Relaxed crystal structures

Ca2NbO4 (Pbam), relaxed in r2SCAN+rVV10:
{"group": "Pbam", "cell": {"a": 5.711, "b": 9.556, "c": 3.263}, "sites": [["Ca", "4g", 0.0729, 0.3219, 0], ["Nb", "2b", 0, 0, 0.5], ["O", "4g", 0.2323, 0.0478, 0], ["O", "4h", 0.1304, 0.8087, 0.5]]}

Mn2Te3O8 (C2/c), relaxed in r2SCANh:
{"group": "C2/c", "cell": {"a": 12.881, "b": 5.377, "c": 11.89, "beta": 97.95}, "sites": [["Mn", "8f", 0.2292, 0.2002, 0.3505], ["Te", "4e", 0, 0.8603, 0.25], ["Te", "8f", 0.138, 0.1884, 0.0576], ["O", "8f", 0.0766, 0.0757, 0.3522], ["O", "8f", 0.1155, 0.1119, 0.6419], ["O", "8f", 0.1972, 0.3609, 0.1873], ["O", "8f", 0.2393, 0.4848, 0.9719]]}

CuCr2O4 (I41/amd), relaxed in r2SCAN+rVV10:
{"group": "I4_1/amd", "origin": 2, "cell": {"a": 6.007, "c": 7.71}, "sites": [["Cu", "4a", 0, 0.75, 0.125], ["Cr", "8d", 0, 0, 0.5], ["O", "16h", 0, 0.0361, 0.2457]]}

Mg4VO5 (R-3m), relaxed in r2SCAN+rVV10:
{"group": "R-3m", "cell": {"a": 2.963, "c": 36.775}, "sites": [["V", "3a", 0, 0, 0], ["Mg", "6c", 0, 0, 0.1996], ["Mg", "6c", 0, 0, 0.4011], ["O", "3b", 0, 0, 0.5], ["O", "6c", 0, 0, 0.1008], ["O", "6c", 0, 0, 0.2977]]}

V6O11 (P-1), relaxed in r2SCAN+rVV10:
{"group": "P-1", "cell": {"a": 5.457, "b": 6.947, "c": 9.542, "alpha": 89.84, "beta": 79.45, "gamma": 71.21}, "sites": [["V", "2i", 0.1786, 0.2994, 0.0637], ["V", "2i", 0.1911, 0.7978, 0.0609], ["V", "2i", 0.2479, 0.356, 0.4109], ["V", "2i", 0.2137, 0.8651, 0.4146], ["V", "2i", 0.3124, 0.9305, 0.7552], ["V", "2i", 0.2993, 0.4248, 0.7494], ["O", "2i", 0.0102, 0.5967, 0.1089], ["O", "2i", 0.0468, 0.9241, 0.2443], ["O", "2i", 0.1054, 0.1461, 0.471], ["O", "2i", 0.1222, 0.4826, 0.6091], ["O", "2i", 0.1895, 0.7015, 0.8553], ["O", "2i", 0.2146, 0.0403, 0.9668], ["O", "2i", 0.3342, 0.2421, 0.2139], ["O", "2i", 0.3647, 0.5802, 0.3466], ["O", "2i", 0.3983, 0.8017, 0.5737], ["O", "2i", 0.4447, 0.1371, 0.7026], ["O", "2i", 0.4821, 0.3227, 0.9312]]}

CuGa2O4 (I41/amd), relaxed in r2SCAN+rVV10:
{"group": "I4_1/amd", "origin": 2, "cell": {"a": 6.029, "c": 7.791}, "sites": [["Cu", "4a", 0, 0.75, 0.125], ["Ga", "8d", 0, 0, 0.5], ["O", "16h", 0, 0.0338, 0.2482]]}

ZnGa2O4 (Fd-3m), no spin, relaxed in r2SCAN+rVV10:
{"group": "Fd-3m", "origin": 2, "cell": {"a": 8.307}, "sites": [["Zn", "8a", 0.125, 0.125, 0.125], ["Ga", "16d", 0.5, 0.5, 0.5], ["O", "32e", 0.2615, 0.2615, 0.2615]]}
